Relaxed structures from a DFT study of gaseous CoF2Cl; name: chlorodifluorocobalt

They can include metastable forms and fragments. An ion may have rearranged or come apart. Learned potentials proposed many of the starting structures.

The neutral form of CoF2Cl (1 Cl, 1 Co and 2 F atoms, quintet), relaxed in ωB97X-D3(BJ):
4
pbc="F F F"
Co -0.07 -0.072 0.027
F 0.441 -1.688 0.327
F -1.718 0.406 0.166
Cl 1.348 1.354 -0.52

The cation of CoF2Cl (1 Cl, 1 Co and 2 F atoms, charge +1, sextet), relaxed in ωB97X-D3(BJ):
4
pbc="F F F"
Co -0.289 -0.308 0.115
F 0.715 -1.644 0.256
F -1.721 0.565 0.156
Cl 1.295 1.386 -0.527

The anion of CoF2Cl (1 Cl, 1 Co and 2 F atoms, charge -1, quartet), relaxed in ωB97X-D3(BJ):
4
pbc="F F F"
Co -0.079 -0.079 0.032
F 0.462 -1.804 0.367
F -1.834 0.439 0.194
Cl 1.451 1.444 -0.594
